Relaxed structures: Pm-3m HoTl(111) on R-3c InF3(0001)

2 cells of HoTl(111) on 2 of InF3(0001), with [10-1] along [11-20]; the film is strained by −3.7% and −3.7% in the plane and +6.5% along its normal. The learned potential PET-MAD placed the film on the substrate, for up to three pairs of terminations. DFT then relaxed up to 6 Å on each side of the interface, with the rest of the substrate held and the rest of the film rigid, and the same atoms of each slab alone.

The interface (48 F, 12 Ho, 16 In and 12 Tl atoms), relaxed in r2SCAN+rVV10:
88
Lattice="-2.5413 4.4017 0 -7.6241 -4.4017 0 0 0 46.08" pbc="T T F"
F -7.574 -0.059 6.875
F -2.084 1.088 6.976
F -2.796 3.577 6.981
F -6.876 -2.542 7.134
F -5.333 1.786 7.114
F -4.351 -0.766 7.29
In -8.661 -1.655 7.727
In -2.245 -0.776 7.825
In -4.901 -2.673 7.881
F -8.604 -0.086 9.227
F -5.869 -1.537 9.415
F -0.878 1.467 9.386
F -3.448 3.019 9.374
F -3.274 -0.027 9.521
F -6.116 1.396 9.493
In -5.061 -0.015 10.599
In -0.014 0.021 10.644
F -6.756 -2.97 11.847
F -4.277 -1.467 11.847
F -6.756 0.036 11.847
F -1.673 0.036 11.847
F -4.215 1.431 11.847
F -1.736 2.934 11.847
In -5.083 -2.934 13.082
In -2.541 1.467 13.082
F -5.951 -1.503 14.317
F -8.43 0 14.317
F -3.347 0 14.317
F -5.951 1.503 14.317
F -0.868 1.503 14.317
F -3.409 2.898 14.317
In -7.624 -1.467 15.552
In -2.541 -1.467 15.552
F -6.819 -2.934 16.787
F -9.297 -1.431 16.787
F -4.215 -1.431 16.787
F -6.756 -0.036 16.787
F -1.673 -0.036 16.787
F -4.277 1.467 16.787
In -5.083 0 18.022
In 0 0 18.022
F -5.888 -1.467 19.257
F -8.492 0.036 19.257
F -3.409 0.036 19.257
F -5.951 1.431 19.257
F -0.868 1.431 19.257
F -3.347 2.934 19.257
In -5.058 -2.92 20.454
In -2.573 1.455 20.487
F -6.702 0.051 21.696
F -4.239 -1.502 21.782
F -1.752 0.017 21.771
F -4.206 1.532 21.82
F -1.683 2.837 21.797
F -6.618 -3.082 21.861
In -7.52 -1.471 22.784
In -2.579 -1.433 23.031
F -5.868 -1.294 24.103
F -2.841 0.223 24.343
F -6.264 1.593 24.325
F -3.432 2.771 24.269
F -7.795 -2.997 24.463
F -8.593 -0.585 24.46
Ho -5.706 -3.042 25.391
Ho -2.037 1.877 25.588
In -4.978 0.338 26.083
Tl -1.993 -1.026 27.421
Tl -7.247 -1.083 27.585
Ho -7.182 -3.979 28.709
Ho -4.352 0.535 28.87
Tl -4.522 -2.486 29.839
Tl -1.928 1.98 30.067
Ho -6.983 -0.965 31.049
Ho -2.004 -1.015 31.114
Tl -7.028 -3.919 32.286
Tl -4.486 0.483 32.286
Ho -4.486 -2.452 33.432
Ho -1.945 1.95 33.432
Tl -7.027 -0.984 34.627
Tl -1.944 -0.984 34.627
Ho -7.027 -3.92 35.752
Ho -4.485 0.481 35.752
Tl -4.486 -2.455 37.14
Tl -1.945 1.947 37.14
Ho -7.029 -0.988 38.154
Ho -1.946 -0.988 38.154
Tl -7.029 -3.923 39.133
Tl -4.487 0.479 39.133

The strained slab of Pm-3m HoTl(111) alone (12 Ho and 12 Tl atoms), relaxed in r2SCAN+rVV10:
24
Lattice="-2.5413 4.4017 0 -7.6241 -4.4017 0 0 0 25.6" pbc="T T F"
Ho -4.465 -2.469 6.699
Ho -1.921 1.934 6.697
Tl -7 -0.998 7.342
Tl -1.918 -1 7.338
Ho -7.031 -3.951 8.725
Ho -4.453 0.472 8.714
Tl -4.468 -2.472 9.941
Tl -1.907 1.942 9.977
Ho -6.99 -0.994 11.046
Ho -1.931 -1.007 11.049
Tl -6.989 -3.928 12.209
Tl -4.448 0.474 12.209
Ho -4.448 -2.461 13.356
Ho -1.907 1.941 13.356
Tl -6.989 -0.993 14.55
Tl -1.906 -0.993 14.55
Ho -6.989 -3.929 15.675
Ho -4.447 0.472 15.675
Tl -4.448 -2.464 17.063
Tl -1.907 1.938 17.063
Ho -6.991 -0.997 18.077
Ho -1.908 -0.997 18.077
Tl -6.991 -3.932 19.057
Tl -4.449 0.47 19.057
